Relaxed structures: P63/mmc Hf(0001) on F-43m InP(111)B

7 cells of Hf(0001) on 4 of InP(111)B, with [41-50] along [10-1]; the film is strained by −1.1% and −1.1% in the plane and +0.5% along its normal. The learned potential PET-MAD placed the film on the substrate, for up to three pairs of terminations. DFT then relaxed up to 6 Å on each side of the interface, with the rest of the substrate held and the rest of the film rigid, and the same atoms of each slab alone.

The interface (Hf35In28P28), relaxed in r2SCAN+rVV10:
91
Lattice="8.3241 0 0 -4.162 7.2089 0 0 0 48" pbc="T T F"
P -2.079 6.01 6.628
In -2.077 3.839 8.196
In -3.952 7.098 8.202
In -0.203 7.091 8.203
P 6.247 1.202 8.786
In 2.088 3.614 9.087
P 2.087 1.191 9.377
P -0.014 4.817 9.376
P 4.189 4.822 9.377
In 6.242 1.203 11.566
In 2.081 1.203 11.902
In 0.002 4.806 11.902
In 4.161 4.806 11.903
P 0 2.403 12.662
P 4.162 2.403 12.662
P -2.081 6.007 12.662
P 2.081 6.007 12.662
In 0 2.403 15.211
In 4.162 2.403 15.211
In -2.081 6.007 15.211
In 2.081 6.007 15.211
P 0 0 16.061
P 4.162 0 16.061
P -2.081 3.604 16.061
P 2.081 3.604 16.061
In 0 0 18.609
In 4.162 0 18.609
In -2.081 3.604 18.609
In 2.081 3.604 18.609
P 2.081 1.202 19.459
P 6.243 1.202 19.459
P 0 4.806 19.459
P 4.162 4.806 19.459
In 2.081 1.202 22.008
In 6.243 1.202 22.008
In 0 4.806 22.008
In 4.162 4.806 22.008
P 0 2.403 22.857
P 4.162 2.403 22.857
P -2.081 6.007 22.857
P 2.081 6.007 22.857
In -0.031 2.418 25.382
In -2.059 6.024 25.387
In 2.084 5.987 25.381
In 4.159 2.406 25.485
P -0.001 0.006 26.245
P -2.067 3.649 26.264
P 2.03 3.603 26.251
P 0.034 7.174 26.259
In 1.527 3.779 28.748
In 0.131 6.631 28.749
In 0.003 0.006 28.763
In -1.665 4.019 28.759
P 2.417 1.223 29.416
P 4.021 4.517 29.431
P 6.058 1.492 29.459
Hf 0.003 4.809 31.244
Hf -0.509 1.714 31.338
Hf 2.922 5.929 31.307
Hf -2.445 6.789 31.306
Hf 4.651 0.648 31.438
Hf 2.43 2.827 31.435
Hf 5.418 3.677 31.444
Hf 6.52 0.351 33.812
Hf 1.185 1.349 33.823
Hf 1.748 4.512 33.838
Hf 4.714 5.474 33.807
Hf 4.148 2.39 33.898
Hf -1.162 3.416 33.867
Hf -0.661 6.479 33.851
Hf 4.734 0.675 36.401
Hf -0.617 1.705 36.401
Hf 2.356 2.735 36.401
Hf 5.329 3.765 36.401
Hf -0.022 4.795 36.401
Hf 2.951 5.825 36.401
Hf -2.4 6.854 36.401
Hf 6.521 0.329 38.968
Hf 1.169 1.359 38.968
Hf 4.142 2.389 38.968
Hf -1.209 3.419 38.968
Hf 1.764 4.449 38.968
Hf 4.737 5.478 38.968
Hf -0.614 6.508 38.968
Hf 4.738 0.672 41.407
Hf -0.613 1.702 41.407
Hf 2.36 2.732 41.407
Hf 5.333 3.762 41.407
Hf -0.018 4.792 41.407
Hf 2.955 5.821 41.407
Hf -2.396 6.851 41.407

The strained slab of P63/mmc Hf(0001) alone (Hf35), relaxed in r2SCAN+rVV10:
35
Lattice="8.3241 0 0 -4.162 7.2089 0 0 0 23.04" pbc="T T F"
Hf 4.791 0.665 6.549
Hf -0.56 1.695 6.549
Hf 2.413 2.725 6.549
Hf 5.386 3.755 6.549
Hf 0.034 4.785 6.549
Hf 3.007 5.815 6.549
Hf -2.344 6.845 6.549
Hf 6.547 0.318 8.931
Hf 1.196 1.347 8.931
Hf 4.169 2.377 8.931
Hf -1.182 3.407 8.931
Hf 1.791 4.437 8.931
Hf 4.763 5.467 8.931
Hf -0.588 6.497 8.931
Hf 4.76 0.686 11.519
Hf -0.591 1.716 11.519
Hf 2.381 2.746 11.519
Hf 5.354 3.776 11.519
Hf 0.003 4.805 11.519
Hf 2.976 5.835 11.519
Hf -2.375 6.865 11.519
Hf 6.546 0.34 14.087
Hf 1.195 1.369 14.087
Hf 4.168 2.399 14.087
Hf -1.183 3.429 14.087
Hf 1.789 4.459 14.087
Hf 4.762 5.489 14.087
Hf -0.589 6.519 14.087
Hf 4.764 0.683 16.526
Hf -0.587 1.712 16.526
Hf 2.386 2.742 16.526
Hf 5.359 3.772 16.526
Hf 0.007 4.802 16.526
Hf 2.98 5.832 16.526
Hf -2.371 6.862 16.526

The interface (Hf35In28P28), relaxed in r2SCAN+rVV10:
91
Lattice="8.3241 0 0 -4.162 7.2089 0 0 0 48" pbc="T T F"
In 4.173 2.575 7.268
In -2.222 5.916 7.267
In 2.248 5.921 7.266
P 0.015 0.289 7.384
P -1.818 3.456 7.383
P 1.844 3.461 7.38
P 0.013 7.205 7.452
In 0.009 0.018 9.971
In -2.058 3.595 9.972
In 2.071 3.595 9.969
In 0.01 7.208 10.062
P 4.169 4.805 10.841
P 2.083 1.206 10.86
P 6.259 1.204 10.86
P 0.007 4.796 10.86
In 2.081 1.202 13.4
In 6.243 1.202 13.4
In 0 4.806 13.4
In 4.162 4.806 13.4
P 0 2.403 14.25
P 4.162 2.403 14.25
P -2.081 6.007 14.25
P 2.081 6.007 14.25
In 0 2.403 16.798
In 4.162 2.403 16.798
In -2.081 6.007 16.798
In 2.081 6.007 16.798
P 0 0 17.648
P 4.162 0 17.648
P -2.081 3.604 17.648
P 2.081 3.604 17.648
In 0 0 20.197
In 4.162 0 20.197
In -2.081 3.604 20.197
In 2.081 3.604 20.197
P 2.081 1.202 21.046
P 6.243 1.202 21.046
P 0 4.806 21.046
P 4.162 4.806 21.046
In 2.081 1.202 23.595
In 6.243 1.202 23.595
In 0 4.806 23.595
In 4.162 4.806 23.595
P 2.086 6.019 24.335
P 4.2 2.381 24.388
P -0.04 2.382 24.562
P -2.082 6.01 24.591
P 2.308 3.758 26.632
In 1.816 7.057 26.7
In 4.343 2.266 27.026
In 0.164 2.548 27.224
In -2.22 6.054 27.234
P 6.245 3.582 28.443
P 0.114 0.241 28.635
In 2.566 5.101 28.642
P 3.544 0.326 28.781
Hf 4.776 1.762 30.564
Hf -0.589 2.729 30.569
Hf 5.287 4.781 30.634
Hf 0.015 5.803 30.629
Hf 1.761 0.703 30.73
Hf 2.948 6.92 30.829
Hf 2.331 3.703 31.021
Hf 5.919 3.053 33.096
Hf -1.8 6.127 33.139
Hf 0.034 1.099 33.204
Hf 3.02 1.966 33.231
Hf 0.515 4.15 33.218
Hf 3.618 5.17 33.237
Hf 1.139 7.189 33.152
Hf 1.769 0.684 35.742
Hf 4.742 1.714 35.742
Hf -0.609 2.744 35.742
Hf 2.364 3.774 35.742
Hf 5.336 4.804 35.742
Hf -0.015 5.834 35.742
Hf 2.958 6.863 35.742
Hf -0.016 1.024 38.31
Hf 2.957 2.054 38.31
Hf 5.93 3.084 38.31
Hf 0.578 4.114 38.31
Hf 3.551 5.144 38.31
Hf -1.8 6.173 38.31
Hf 1.173 7.203 38.31
Hf 1.768 0.679 40.748
Hf 4.741 1.709 40.748
Hf -0.61 2.739 40.748
Hf 2.363 3.769 40.748
Hf 5.336 4.798 40.748
Hf -0.016 5.828 40.748
Hf 2.957 6.858 40.748
